Relaxed crystal structures

Ca2TiO4 (P21), relaxed in r2SCAN:
{"group": "P2_1", "cell": {"a": 5.634, "b": 5.653, "c": 7.744, "beta": 116.85}, "sites": [["Ca", "2a", 0.305, 0.2285, 0.5348], ["Ca", "2a", 0.4857, 0.25, 0.1664], ["Ti", "2a", 0.9074, 0.2499, 0.7037], ["O", "2a", 0.2733, 0.2528, 0.8408], ["O", "2a", 0.7078, 0.488, 0.7222], ["O", "2a", 0.7107, 0.9954, 0.702], ["O", "2a", 0.8574, 0.2934, 0.4567]]}

Sr2TiO4 (P21/m), relaxed in r2SCAN:
{"group": "P2_1/m", "cell": {"a": 5.809, "b": 7.53, "c": 5.915, "beta": 116.36}, "sites": [["Sr", "2a", 0, 0, 0], ["Sr", "2e", 0.3027, 0.25, 0.6568], ["Ti", "2e", 0.648, 0.25, 0.3493], ["O", "2e", 0.2969, 0.25, 0.2288], ["O", "2e", 0.7615, 0.25, 0.6938], ["O", "4f", 0.2385, 0.5566, 0.7484]]}

Ca2TiO4 (Fddd), relaxed in r2SCAN:
{"group": "Fddd", "origin": 2, "cell": {"a": 6.375, "b": 12.303, "c": 10.243}, "sites": [["Ti", "8a", 0.125, 0.125, 0.125], ["Ca", "16g", 0.125, 0.125, 0.4364], ["O", "32h", 0.964, 0.0502, 0.2404]]}

Na2TiO3 (C2/c), relaxed in r2SCAN:
{"group": "C2/c", "cell": {"a": 5.811, "b": 9.15, "c": 5.22, "beta": 113.09}, "sites": [["Ti", "4e", 0, 0.0864, 0.25], ["Na", "4e", 0, 0.42, 0.25], ["Na", "4e", 0, 0.7372, 0.25], ["O", "4d", 0.25, 0.25, 0.5], ["O", "8f", 0.3076, 0.5659, 0.4847]]}
